Relaxed structures: Fddd TiSi2(001) on Cmcm Pd3Te2(010)

8 cells of TiSi2(001) on 5 of Pd3Te2(010), with [010] along [001]; the film is strained by +1.4% and −3.1% in the plane and +0.4% along its normal. The learned potential PET-MAD placed the film on the substrate, for up to three pairs of terminations. DFT then relaxed up to 6 Å on each side of the interface, with the rest of the substrate held and the rest of the film rigid, and the same atoms of each slab alone.

The interface (60 Pd, 96 Si, 40 Te and 48 Ti atoms), relaxed in r2SCAN+rVV10:
244
Lattice="0 7.9694 0 -19.3746 0 0 0 0 38.4" pbc="T T F"
Pd -17.43 1.994 7.436
Pd -13.555 1.994 7.436
Pd -9.68 1.994 7.436
Pd -5.805 1.994 7.436
Pd -1.931 1.994 7.436
Te -19.369 0.026 7.617
Te -15.494 0.026 7.617
Te -11.619 0.026 7.617
Te -7.745 0.026 7.617
Te -3.869 0.026 7.617
Te -19.366 3.961 7.625
Te -15.491 3.961 7.625
Te -11.617 3.961 7.625
Te -7.742 3.961 7.625
Te -3.867 3.961 7.625
Pd -17.43 5.977 8.16
Pd -13.555 5.977 8.16
Pd -9.68 5.977 8.16
Pd -5.806 5.977 8.16
Pd -1.931 5.977 8.16
Pd -17.439 0.496 9.716
Pd -13.564 0.496 9.716
Pd -9.69 0.496 9.716
Pd -5.815 0.496 9.716
Pd -1.94 0.496 9.716
Pd -17.44 3.491 9.721
Pd -13.565 3.491 9.721
Pd -9.69 3.491 9.721
Pd -5.815 3.491 9.721
Pd -1.94 3.491 9.721
Te -17.436 5.978 10.777
Te -13.561 5.978 10.777
Te -9.686 5.978 10.777
Te -5.811 5.978 10.777
Te -1.936 5.978 10.777
Te -15.501 1.991 10.93
Te -11.627 1.991 10.93
Te -7.752 1.991 10.93
Te -3.877 1.991 10.93
Te -0.002 1.991 10.93
Pd -15.5 4.525 11.964
Pd -11.625 4.525 11.964
Pd -7.75 4.525 11.964
Pd -3.875 4.525 11.964
Pd 0 4.525 11.964
Pd -15.5 7.429 11.964
Pd -11.625 7.429 11.964
Pd -7.75 7.429 11.964
Pd -3.875 7.429 11.964
Pd 0 7.429 11.964
Pd -3.857 1.979 13.521
Pd -19.308 1.96 13.592
Pd -15.534 1.998 13.596
Pd -11.626 2 13.556
Pd -7.776 2.014 13.59
Te -9.665 0.007 14.023
Te -5.823 0.005 13.971
Te -9.698 4.019 14.038
Te -5.848 3.998 13.977
Te -1.887 3.963 13.972
Te -1.859 7.925 13.97
Te -13.6 0.049 14.084
Te -17.41 4.008 14.073
Te -13.572 3.959 14.08
Te -17.405 7.918 14.092
Pd -11.656 5.995 14.409
Pd -3.85 5.967 14.357
Pd -7.686 5.994 14.531
Pd -19.355 5.948 14.553
Pd -15.459 5.976 14.591
Pd -3.889 0.508 15.915
Pd -3.897 3.41 15.905
Pd -7.767 0.472 16.013
Pd -11.496 0.601 15.995
Pd -11.579 3.396 16.044
Pd -0.075 3.468 16.015
Pd -0.055 0.376 16.09
Pd -15.557 0.555 16.086
Pd -15.628 3.464 16.119
Pd -7.668 3.609 16.071
Te -3.77 5.954 16.958
Te -5.796 1.937 17.133
Te -1.983 1.959 17.085
Te -11.397 6.014 17.056
Te -9.464 2.074 17.308
Te -17.659 1.967 17.371
Te -15.21 5.944 17.355
Te -7.348 6.048 17.432
Te -13.649 2.084 17.459
Te -0.037 5.859 17.496
Pd -9.478 4.559 18.328
Pd -5.145 4.155 18.42
Pd -2.112 7.629 18.36
Pd -12.402 -0.001 18.539
Pd -16.99 7.632 18.484
Pd -2.273 4.075 18.635
Pd -16.928 4.207 18.645
Pd -9.595 7.636 18.564
Pd -12.223 4.041 18.708
Pd -4.952 7.907 18.677
Ti -3.648 1.98 20.233
Si -1.087 0.595 20.326
Ti -18.098 1.924 20.287
Ti -13.356 1.997 20.34
Ti -8.596 2.005 20.291
Si -15.708 0.642 20.358
Si -10.975 0.733 20.355
Si -6.242 0.844 20.397
Si -1.076 3.083 20.378
Si -15.703 3.151 20.372
Si -10.897 3.218 20.431
Si -6.231 3.329 20.357
Si -8.36 4.645 20.424
Si -3.744 4.719 20.399
Ti -1.218 5.911 20.405
Ti -15.802 5.985 20.416
Ti -10.964 5.98 20.367
Ti -6.062 5.99 20.383
Si -3.521 7.18 20.4
Si -18.307 7.264 20.444
Si -18.245 4.766 20.481
Si -13.454 4.84 20.472
Si -8.424 7.162 20.496
Si -13.546 7.298 20.45
Ti -2.435 0.001 22.531
Si -14.561 1.278 22.525
Si -9.713 1.277 22.499
Si -4.876 1.283 22.453
Si -0.001 1.274 22.509
Si -16.971 2.67 22.478
Si -12.153 2.663 22.512
Si -7.326 2.667 22.52
Si -2.437 2.67 22.451
Ti -14.582 3.965 22.539
Ti -9.717 3.978 22.538
Ti -4.877 3.955 22.534
Ti -0.037 3.953 22.549
Si -2.454 5.244 22.541
Si -12.149 5.267 22.532
Si -9.727 6.658 22.53
Si -4.851 6.684 22.528
Ti -12.134 7.943 22.538
Si -16.998 5.262 22.554
Si -7.268 5.267 22.572
Si -14.597 6.657 22.593
Si -0.043 6.655 22.581
Ti -16.979 7.955 22.554
Ti -7.28 7.961 22.567
Si -18.193 0.681 24.661
Si -13.357 0.68 24.655
Si -8.514 0.686 24.659
Si -3.658 0.68 24.652
Ti -15.775 1.983 24.666
Ti -10.932 1.977 24.656
Ti -6.079 1.969 24.653
Ti -1.244 1.981 24.652
Si -18.187 3.266 24.657
Si -13.348 3.27 24.659
Si -8.509 3.279 24.661
Si -3.661 3.269 24.655
Si -15.771 4.667 24.669
Si -10.925 4.664 24.666
Si -6.076 4.653 24.67
Si -1.242 4.669 24.669
Ti -18.195 5.957 24.69
Ti -13.349 5.958 24.68
Ti -8.509 5.968 24.677
Ti -3.66 5.959 24.667
Si -6.074 7.249 24.669
Si -15.787 7.267 24.683
Si -10.936 7.259 24.67
Si -1.247 7.264 24.67
Si -16.995 1.281 26.787
Si -12.152 1.281 26.787
Si -7.308 1.281 26.787
Si -2.465 1.281 26.787
Si -14.549 2.674 26.786
Si -9.705 2.674 26.786
Si -4.862 2.674 26.786
Si -0.018 2.674 26.786
Ti -16.982 3.968 26.788
Ti -12.138 3.968 26.788
Ti -7.295 3.968 26.788
Ti -2.451 3.968 26.788
Si -14.574 5.266 26.787
Si -9.73 5.266 26.787
Si -4.886 5.266 26.787
Si -0.043 5.266 26.787
Si -16.971 6.658 26.786
Si -12.127 6.658 26.786
Si -7.283 6.658 26.786
Si -2.44 6.658 26.786
Ti -14.56 7.953 26.788
Ti -9.717 7.953 26.788
Ti -4.873 7.953 26.788
Ti -0.029 7.953 26.788
Si -15.79 0.67 28.897
Si -10.946 0.67 28.897
Si -6.103 0.67 28.897
Si -1.259 0.67 28.897
Ti -18.194 1.977 28.92
Ti -13.35 1.977 28.92
Ti -8.506 1.977 28.92
Ti -3.663 1.977 28.92
Si -15.755 3.283 28.9
Si -10.911 3.283 28.9
Si -6.068 3.283 28.9
Si -1.224 3.283 28.9
Si -18.212 4.655 28.897
Si -13.368 4.655 28.897
Si -8.524 4.655 28.897
Si -3.681 4.655 28.897
Ti -15.772 5.961 28.92
Ti -10.928 5.961 28.92
Ti -6.085 5.961 28.92
Ti -1.241 5.961 28.92
Si -18.177 7.268 28.9
Si -13.333 7.268 28.9
Si -8.49 7.268 28.9
Si -3.646 7.268 28.9
Si -14.656 1.256 31.009
Si -9.813 1.256 31.009
Si -4.969 1.256 31.009
Si -0.126 1.256 31.009
Si -16.887 2.699 31.01
Si -12.043 2.699 31.01
Si -7.199 2.699 31.01
Si -2.356 2.699 31.01
Ti -14.561 3.972 31.037
Ti -9.717 3.972 31.037
Ti -4.873 3.972 31.037
Ti -0.029 3.972 31.037
Si -17.078 5.24 31.009
Si -12.235 5.24 31.009
Si -7.391 5.24 31.009
Si -2.547 5.24 31.009
Si -19.309 6.683 31.01
Si -14.465 6.683 31.01
Si -9.621 6.683 31.01
Si -4.778 6.683 31.01
Ti -16.982 7.957 31.037
Ti -12.139 7.957 31.037
Ti -7.295 7.957 31.037
Ti -2.451 7.957 31.037

The strained slab of Fddd TiSi2(001) alone (96 Si and 48 Ti atoms), relaxed in r2SCAN+rVV10:
144
Lattice="0 7.9694 0 -19.3746 0 0 0 0 24" pbc="T T F"
Si -16.013 0.688 6.573
Si -11.126 0.672 6.59
Si -6.325 0.688 6.574
Si -1.446 0.677 6.588
Si -15.978 3.221 6.646
Si -11.141 3.207 6.644
Si -6.291 3.222 6.646
Si -1.451 3.211 6.644
Si -17.971 4.72 6.644
Si -13.133 4.707 6.647
Si -8.283 4.722 6.644
Si -3.444 4.71 6.647
Si -13.098 7.24 6.573
Si -3.417 7.243 6.576
Si -17.983 7.254 6.588
Si -8.298 7.257 6.59
Ti -18.36 2.008 6.676
Ti -13.51 1.979 6.681
Ti -8.672 2.01 6.676
Ti -3.825 1.986 6.681
Ti -15.6 5.95 6.681
Ti -10.752 5.919 6.676
Ti -1.066 5.926 6.676
Ti -5.914 5.95 6.681
Ti -4.868 3.966 8.75
Si -14.611 1.249 8.792
Si -4.923 1.25 8.791
Si -9.763 1.25 8.791
Si -0.075 1.25 8.791
Si -17.018 2.657 8.797
Si -12.179 2.65 8.798
Si -7.331 2.658 8.797
Si -2.49 2.652 8.797
Ti -14.556 3.965 8.75
Ti -9.712 3.965 8.75
Ti -0.025 3.966 8.751
Si -16.933 5.279 8.797
Si -12.093 5.273 8.797
Si -7.245 5.28 8.797
Si -2.405 5.275 8.797
Si -19.349 6.681 8.792
Si -14.501 6.681 8.792
Si -9.661 6.68 8.791
Si -4.812 6.682 8.791
Ti -12.132 7.949 8.852
Ti -2.445 7.95 8.852
Ti -16.979 7.95 8.851
Ti -7.292 7.951 8.852
Si -18.201 0.689 10.945
Si -13.359 0.689 10.945
Si -8.514 0.689 10.945
Si -3.672 0.69 10.944
Ti -15.78 1.964 10.935
Ti -10.936 1.964 10.935
Ti -6.092 1.964 10.935
Ti -1.249 1.964 10.935
Si -18.207 3.286 10.919
Si -13.364 3.285 10.92
Si -8.521 3.286 10.92
Si -3.677 3.286 10.92
Si -15.747 4.646 10.92
Si -10.903 4.645 10.919
Si -6.059 4.646 10.92
Si -1.216 4.645 10.92
Ti -18.175 5.967 10.935
Ti -13.331 5.967 10.935
Ti -8.488 5.967 10.935
Ti -3.644 5.968 10.935
Si -15.752 7.241 10.945
Si -10.91 7.242 10.945
Si -6.065 7.242 10.945
Si -1.223 7.243 10.946
Si -16.99 1.278 13.051
Si -12.147 1.278 13.051
Si -7.303 1.278 13.051
Si -2.459 1.278 13.051
Si -14.544 2.67 13.05
Si -9.7 2.67 13.05
Si -4.856 2.67 13.05
Si -0.013 2.67 13.05
Ti -16.977 3.965 13.053
Ti -12.133 3.965 13.053
Ti -7.29 3.965 13.053
Ti -2.446 3.965 13.053
Si -14.568 5.263 13.051
Si -9.725 5.263 13.051
Si -4.881 5.263 13.051
Si -0.037 5.263 13.051
Si -16.965 6.655 13.05
Si -12.122 6.655 13.05
Si -7.278 6.655 13.05
Si -2.434 6.655 13.05
Ti -14.555 7.95 13.053
Ti -9.711 7.95 13.053
Ti -4.868 7.95 13.053
Ti -0.024 7.95 13.053
Si -15.785 0.667 15.162
Si -10.941 0.667 15.162
Si -6.097 0.667 15.162
Si -1.254 0.667 15.162
Ti -18.188 1.974 15.185
Ti -13.345 1.974 15.185
Ti -8.501 1.974 15.185
Ti -3.657 1.974 15.185
Si -15.75 3.28 15.164
Si -10.906 3.28 15.164
Si -6.063 3.28 15.164
Si -1.219 3.28 15.164
Si -18.206 4.652 15.162
Si -13.363 4.652 15.162
Si -8.519 4.652 15.162
Si -3.675 4.652 15.162
Ti -15.767 5.958 15.185
Ti -10.923 5.958 15.185
Ti -6.079 5.958 15.185
Ti -1.236 5.958 15.185
Si -18.172 7.265 15.164
Si -13.328 7.265 15.164
Si -8.484 7.265 15.164
Si -3.641 7.265 15.164
Si -14.651 1.253 17.273
Si -9.808 1.253 17.273
Si -4.964 1.253 17.273
Si -0.12 1.253 17.273
Si -16.882 2.695 17.275
Si -12.038 2.695 17.275
Si -7.194 2.695 17.275
Si -2.351 2.695 17.275
Ti -14.555 3.969 17.301
Ti -9.712 3.969 17.301
Ti -4.868 3.969 17.301
Ti -0.024 3.969 17.301
Si -17.073 5.237 17.273
Si -12.229 5.237 17.273
Si -7.386 5.237 17.273
Si -2.542 5.237 17.273
Si -19.303 6.68 17.275
Si -14.46 6.68 17.275
Si -9.616 6.68 17.275
Si -4.772 6.68 17.275
Ti -16.977 7.953 17.301
Ti -12.133 7.953 17.301
Ti -7.29 7.953 17.301
Ti -2.446 7.953 17.301

The interface (60 Pd, 96 Si, 40 Te and 48 Ti atoms), relaxed in r2SCAN+rVV10:
244
Lattice="0 7.9694 0 -19.3746 0 0 0 0 38.4" pbc="T T F"
Pd -17.431 0.553 7.364
Pd -13.556 0.553 7.364
Pd -9.681 0.553 7.364
Pd -5.806 0.553 7.364
Pd -1.931 0.553 7.364
Pd -17.43 3.433 7.368
Pd -13.555 3.433 7.368
Pd -9.68 3.433 7.368
Pd -5.805 3.433 7.368
Pd -1.931 3.433 7.368
Te -17.439 5.979 7.874
Te -13.565 5.979 7.874
Te -9.69 5.979 7.874
Te -5.815 5.979 7.874
Te -1.94 5.979 7.874
Te -19.367 1.993 8.221
Te -15.492 1.993 8.221
Te -11.617 1.993 8.221
Te -7.742 1.993 8.221
Te -3.867 1.993 8.221
Pd -15.498 4.565 9.279
Pd -11.623 4.565 9.279
Pd -7.748 4.565 9.279
Pd -3.873 4.565 9.279
Pd 0.002 4.565 9.279
Pd -15.503 7.39 9.276
Pd -11.628 7.39 9.276
Pd -7.753 7.39 9.276
Pd -3.878 7.39 9.276
Pd -0.004 7.39 9.276
Pd -19.367 1.994 10.875
Pd -15.492 1.994 10.875
Pd -11.617 1.994 10.875
Pd -7.742 1.994 10.875
Pd -3.867 1.994 10.875
Te -17.429 4.002 11.288
Te -13.554 4.002 11.288
Te -9.679 4.002 11.288
Te -5.804 4.002 11.288
Te -1.929 4.002 11.288
Te -17.43 7.952 11.287
Te -13.555 7.952 11.287
Te -9.681 7.952 11.287
Te -5.806 7.952 11.287
Te -1.931 7.952 11.287
Pd -19.368 5.978 11.749
Pd -15.493 5.978 11.749
Pd -11.618 5.978 11.749
Pd -7.743 5.978 11.749
Pd -3.868 5.978 11.749
Pd -15.474 0.646 13.255
Pd -0.133 0.573 13.323
Pd -3.89 3.337 13.257
Pd -19.233 3.415 13.328
Pd -11.519 0.536 13.363
Pd -3.85 0.475 13.369
Pd -7.752 0.584 13.405
Pd -11.616 3.397 13.404
Pd -7.843 3.447 13.362
Pd -15.522 3.509 13.371
Te -3.862 5.831 14.382
Te -19.363 5.978 14.363
Te -11.595 5.962 14.412
Te -7.761 5.988 14.413
Te -15.494 6.122 14.383
Te -17.469 1.774 14.607
Te -13.522 1.863 14.577
Te -5.842 2.117 14.577
Te -1.895 2.205 14.606
Te -9.682 1.993 14.711
Pd -17.476 4.399 15.41
Pd -13.588 4.47 15.449
Pd -1.882 7.547 15.404
Pd -5.77 7.48 15.451
Pd -9.747 4.565 15.707
Pd -9.608 7.39 15.702
Pd -5.938 4.669 15.89
Pd -13.414 7.281 15.891
Pd -1.754 4.747 15.956
Pd -17.594 7.198 15.96
Te -3.773 0.1 17.092
Te -15.58 3.877 17.092
Te -3.845 4.011 17.471
Te -15.504 7.935 17.474
Te -8.025 3.998 17.681
Te -18.994 4.053 17.739
Te -0.357 7.887 17.736
Te -11.324 7.95 17.683
Te -7.043 0.283 17.841
Te -12.306 3.699 17.837
Pd -14.144 5.763 18.433
Pd -9.674 5.974 18.443
Pd -5.203 6.183 18.433
Pd -2.188 1.9 18.525
Pd -17.156 2.076 18.526
Pd -17.023 5.858 18.634
Pd -2.323 6.084 18.635
Pd -9.67 1.986 18.694
Pd -4.993 1.911 18.779
Pd -14.351 2.066 18.779
Ti -3.654 4 20.329
Ti -15.691 7.943 20.329
Ti -18.148 3.986 20.438
Ti -8.509 4.019 20.435
Si -15.626 5.194 20.447
Si -6.204 5.361 20.442
Si -13.141 6.584 20.442
Si -3.72 6.75 20.447
Ti -10.835 7.926 20.436
Ti -1.197 7.957 20.437
Ti -6.069 0.034 20.478
Si -13.22 1.083 20.531
Si -8.456 1.147 20.514
Si -3.547 1.249 20.533
Si -18.25 1.334 20.495
Si -1.097 2.64 20.495
Si -15.796 2.725 20.533
Si -10.888 2.827 20.513
Si -6.125 2.893 20.532
Ti -13.275 3.942 20.477
Si -1.186 5.119 20.45
Si -10.9 5.312 20.48
Si -8.445 6.632 20.481
Si -18.159 6.824 20.45
Si -19.369 0.692 22.623
Si -14.527 0.671 22.578
Si -9.682 0.686 22.611
Si -4.835 0.706 22.62
Ti -12.084 1.986 22.599
Ti -7.26 1.988 22.6
Si -19.35 3.281 22.623
Si -14.509 3.268 22.62
Si -9.662 3.288 22.61
Si -4.817 3.302 22.578
Si -16.923 4.689 22.584
Si -12.074 4.683 22.627
Si -7.268 4.685 22.624
Si -2.429 4.666 22.557
Ti -19.36 5.971 22.551
Ti -14.507 5.966 22.611
Ti -4.837 5.977 22.611
Si -16.916 7.276 22.557
Si -12.077 7.258 22.624
Si -7.27 7.261 22.627
Si -2.422 7.253 22.584
Ti -16.938 1.981 22.652
Ti -2.407 1.992 22.653
Ti -9.672 5.971 22.658
Si -15.719 1.288 24.748
Si -10.887 1.294 24.736
Si -6.043 1.295 24.738
Si -13.301 2.678 24.738
Si -8.458 2.679 24.736
Si -3.625 2.685 24.748
Ti -15.727 3.977 24.741
Ti -6.038 3.984 24.746
Ti -1.205 3.982 24.74
Si -18.154 5.28 24.713
Si -13.299 5.271 24.741
Si -3.621 5.28 24.732
Si -15.724 6.663 24.732
Si -6.045 6.672 24.741
Si -1.191 6.663 24.713
Ti -18.139 7.961 24.74
Ti -13.306 7.959 24.746
Ti -3.617 7.966 24.74
Si -1.19 1.29 24.753
Si -18.154 2.683 24.753
Ti -10.88 3.975 24.758
Si -8.459 5.277 24.756
Si -10.886 6.666 24.756
Ti -8.465 7.968 24.758
Si -16.926 0.691 26.864
Si -12.082 0.691 26.864
Si -7.239 0.691 26.864
Si -2.395 0.691 26.864
Ti -19.359 1.986 26.866
Ti -14.515 1.986 26.866
Ti -9.672 1.986 26.866
Ti -4.828 1.986 26.866
Si -16.951 3.284 26.864
Si -12.107 3.284 26.864
Si -7.263 3.284 26.864
Si -2.42 3.284 26.864
Si -19.348 4.676 26.864
Si -14.504 4.676 26.864
Si -9.66 4.676 26.864
Si -4.817 4.676 26.864
Ti -16.937 5.971 26.866
Ti -12.094 5.971 26.866
Ti -7.25 5.971 26.866
Ti -2.406 5.971 26.866
Si -19.372 7.268 26.864
Si -14.529 7.268 26.864
Si -9.685 7.268 26.864
Si -4.841 7.268 26.864
Si -18.132 1.301 28.978
Si -13.288 1.301 28.978
Si -8.445 1.301 28.978
Si -3.601 1.301 28.978
Si -15.745 2.673 28.975
Si -10.901 2.673 28.975
Si -6.058 2.673 28.975
Si -1.214 2.673 28.975
Ti -18.149 3.979 28.998
Ti -13.305 3.979 28.998
Ti -8.461 3.979 28.998
Ti -3.618 3.979 28.998
Si -15.71 5.286 28.978
Si -10.867 5.286 28.978
Si -6.023 5.286 28.978
Si -1.179 5.286 28.978
Si -18.167 6.658 28.975
Si -13.323 6.658 28.975
Si -8.48 6.658 28.975
Si -3.636 6.658 28.975
Ti -15.727 7.964 28.998
Ti -10.883 7.964 28.998
Ti -6.04 7.964 28.998
Ti -1.196 7.964 28.998
Si -19.264 0.716 31.088
Si -14.42 0.716 31.088
Si -9.576 0.716 31.088
Si -4.733 0.716 31.088
Ti -16.938 1.99 31.115
Ti -12.094 1.99 31.115
Ti -7.25 1.99 31.115
Ti -2.406 1.99 31.115
Si -14.612 3.258 31.087
Si -9.768 3.258 31.087
Si -4.924 3.258 31.087
Si -0.081 3.258 31.087
Si -16.842 4.701 31.088
Si -11.998 4.701 31.088
Si -7.155 4.701 31.088
Si -2.311 4.701 31.088
Ti -19.359 5.974 31.115
Ti -14.516 5.974 31.115
Ti -9.672 5.974 31.115
Ti -4.828 5.974 31.115
Si -17.033 7.243 31.087
Si -12.19 7.243 31.087
Si -7.346 7.243 31.087
Si -2.502 7.243 31.087

The interface (60 Pd, 96 Si, 40 Te and 48 Ti atoms), relaxed in r2SCAN+rVV10:
244
Lattice="0 7.9694 0 -19.3746 0 0 0 0 38.4" pbc="T T F"
Te -17.447 5.978 6.806
Te -13.572 5.978 6.806
Te -9.697 5.978 6.806
Te -5.822 5.978 6.806
Te -1.947 5.978 6.806
Pd -15.511 4.599 8.157
Pd -11.636 4.599 8.157
Pd -7.761 4.599 8.157
Pd -3.886 4.599 8.157
Pd -0.012 4.599 8.157
Pd -15.51 7.362 8.156
Pd -11.635 7.362 8.156
Pd -7.76 7.362 8.156
Pd -3.885 7.362 8.156
Pd -0.011 7.362 8.156
Pd -15.514 1.99 9.668
Pd -11.639 1.99 9.668
Pd -7.764 1.99 9.668
Pd -3.889 1.99 9.668
Pd -0.014 1.99 9.668
Te -17.45 0.086 9.909
Te -13.575 0.086 9.909
Te -9.7 0.086 9.909
Te -5.825 0.086 9.909
Te -1.951 0.086 9.909
Te -17.449 3.894 9.906
Te -13.575 3.894 9.906
Te -9.7 3.894 9.906
Te -5.825 3.894 9.906
Te -1.95 3.894 9.906
Pd -15.512 5.978 10.562
Pd -11.637 5.978 10.562
Pd -7.762 5.978 10.562
Pd -3.887 5.978 10.562
Pd -0.012 5.978 10.562
Pd -15.498 0.536 12.154
Pd -11.623 0.536 12.154
Pd -7.749 0.536 12.154
Pd -3.874 0.536 12.154
Pd 0.001 0.536 12.154
Pd -15.499 3.45 12.153
Pd -11.624 3.45 12.153
Pd -7.75 3.45 12.153
Pd -3.875 3.45 12.153
Pd 0 3.45 12.153
Te -15.5 5.977 13.134
Te -11.625 5.977 13.134
Te -7.75 5.977 13.134
Te -3.875 5.977 13.134
Te 0 5.977 13.134
Te -17.437 1.992 13.357
Te -13.562 1.992 13.357
Te -9.687 1.992 13.357
Te -5.812 1.992 13.357
Te -1.938 1.992 13.357
Pd -9.66 4.469 14.235
Pd -2.004 7.431 14.161
Pd -1.934 4.534 14.304
Pd -13.513 4.497 14.416
Pd -5.744 4.473 14.414
Pd -17.424 4.559 14.376
Pd -17.483 7.449 14.368
Pd -13.583 7.363 14.411
Pd -5.79 7.351 14.409
Pd -9.666 7.326 14.451
Pd -1.972 2.121 15.917
Te -0.213 0.116 16.034
Pd -13.24 2.039 15.964
Pd -17.382 2.167 16.002
Pd -5.974 1.824 16.058
Pd -9.267 2.35 16.119
Te -15.5 0.296 16.191
Te -11.596 7.817 16.233
Te -3.823 4.062 16.315
Te -3.98 7.71 16.43
Te -15.291 3.805 16.453
Te -7.92 7.941 16.543
Pd -1.893 6.032 16.669
Te -19.049 4.359 16.759
Te -10.261 4.825 16.762
Pd -16.938 6.071 16.756
Pd -6.091 5.846 16.919
Pd -12.778 5.561 17.021
Te -7.244 3.475 17.71
Pd -9.782 0.575 18.412
Te -12.119 2.296 18.459
Te -18.35 0.236 18.639
Pd -5.385 0.324 18.566
Te -2.339 2.136 18.554
Te -14.721 6.407 18.56
Pd -8.417 5.88 18.913
Pd -16.088 1.568 18.975
Pd -9.755 3.378 19.058
Pd -4.82 3.412 19.097
Pd -14.43 3.74 19.096
Pd -0.029 3.266 19.231
Pd -18.129 5.622 19.174
Si -5.832 5.944 19.216
Pd -2.559 7.423 19.2
Pd -12.236 7.501 19.209
Te -7.216 0.844 20.484
Ti -7.365 3.575 20.82
Si -9.813 4.931 20.926
Ti -9.76 7.529 20.93
Si -4.632 2.037 21.047
Si -14.615 2.153 20.957
Ti -2.372 3.413 21.009
Ti -17 3.511 20.97
Ti -12.187 3.548 20.961
Si -4.814 4.759 21.036
Si -2.299 6.019 21.035
Si -16.981 0.793 21.086
Si -2.525 0.785 21.129
Si -12.382 0.942 21.09
Si -9.742 2.174 21.066
Si -0.07 4.839 21.059
Si -14.7 4.885 21.133
Si -12.029 6.136 21.096
Si -7.325 6.137 21.095
Si -16.905 6.187 21.142
Ti -4.82 7.403 21.104
Ti -0.015 7.436 21.059
Ti -14.618 7.519 21.051
Si -19.198 2.058 21.206
Ti -10.967 1.517 23.145
Ti -6.107 1.465 23.112
Si -13.397 2.82 23.127
Si -8.518 2.81 23.083
Si -6.108 4.138 23.079
Si -10.925 4.187 23.117
Si -18.186 0.195 23.217
Si -13.37 0.193 23.201
Si -8.565 0.207 23.192
Si -3.663 0.154 23.221
Ti -15.778 1.515 23.208
Ti -1.234 1.473 23.195
Si -18.174 2.838 23.219
Si -3.67 2.794 23.171
Si -1.228 4.141 23.174
Si -15.8 4.178 23.189
Ti -18.199 5.493 23.234
Ti -13.365 5.496 23.177
Ti -8.54 5.482 23.157
Ti -3.668 5.462 23.163
Si -6.103 6.75 23.205
Si -15.774 6.789 23.245
Si -10.953 6.824 23.157
Si -1.272 6.763 23.174
Si -14.575 0.802 25.322
Si -9.743 0.804 25.29
Si -4.901 0.807 25.301
Si -0.044 0.796 25.321
Si -16.993 2.178 25.327
Si -12.158 2.202 25.295
Si -7.306 2.189 25.281
Si -2.464 2.182 25.316
Ti -14.573 3.48 25.312
Ti -9.728 3.488 25.276
Ti -4.9 3.484 25.288
Ti -0.045 3.487 25.327
Si -16.994 4.791 25.331
Si -12.146 4.776 25.296
Si -7.313 4.778 25.294
Si -2.469 4.772 25.308
Si -14.561 6.165 25.326
Si -9.733 6.18 25.308
Si -4.884 6.172 25.31
Si -0.048 6.174 25.328
Ti -16.998 7.467 25.345
Ti -12.154 7.475 25.318
Ti -7.314 7.47 25.309
Ti -2.459 7.463 25.329
Si -15.775 0.196 27.432
Si -10.931 0.196 27.432
Si -6.088 0.196 27.432
Si -1.244 0.196 27.432
Ti -18.208 1.491 27.435
Ti -13.365 1.491 27.435
Ti -8.521 1.491 27.435
Ti -3.678 1.491 27.435
Si -15.8 2.789 27.433
Si -10.956 2.789 27.433
Si -6.113 2.789 27.433
Si -1.269 2.789 27.433
Si -18.197 4.181 27.432
Si -13.353 4.181 27.432
Si -8.51 4.181 27.432
Si -3.666 4.181 27.432
Ti -15.787 5.476 27.435
Ti -10.943 5.476 27.435
Ti -6.099 5.476 27.435
Ti -1.256 5.476 27.435
Si -18.222 6.773 27.433
Si -13.378 6.773 27.433
Si -8.534 6.773 27.433
Si -3.691 6.773 27.433
Si -16.982 0.806 29.546
Si -12.138 0.806 29.546
Si -7.294 0.806 29.546
Si -2.45 0.806 29.546
Si -14.595 2.178 29.543
Si -9.751 2.178 29.543
Si -4.907 2.178 29.543
Si -0.064 2.178 29.543
Si -14.56 4.791 29.546
Si -9.716 4.791 29.546
Si -4.872 4.791 29.546
Si -0.029 4.791 29.546
Si -17.016 6.163 29.543
Si -12.173 6.163 29.543
Si -7.329 6.163 29.543
Si -2.485 6.163 29.543
Ti -16.998 3.484 29.566
Ti -12.155 3.484 29.566
Ti -7.311 3.484 29.566
Ti -2.467 3.484 29.566
Ti -14.576 7.469 29.566
Ti -9.733 7.469 29.566
Ti -4.889 7.469 29.566
Ti -0.045 7.469 29.566
Si -18.113 0.221 31.657
Si -13.27 0.221 31.657
Si -8.426 0.221 31.657
Si -3.582 0.221 31.657
Ti -15.787 1.495 31.683
Ti -10.943 1.495 31.683
Ti -6.099 1.495 31.683
Ti -1.256 1.495 31.683
Si -18.305 2.763 31.655
Si -13.461 2.763 31.655
Si -8.617 2.763 31.655
Si -3.774 2.763 31.655
Si -15.691 4.206 31.657
Si -10.848 4.206 31.657
Si -6.004 4.206 31.657
Si -1.16 4.206 31.657
Ti -18.209 5.479 31.683
Ti -13.365 5.479 31.683
Ti -8.521 5.479 31.683
Ti -3.678 5.479 31.683
Si -15.883 6.748 31.655
Si -11.039 6.748 31.655
Si -6.196 6.748 31.655
Si -1.352 6.748 31.655
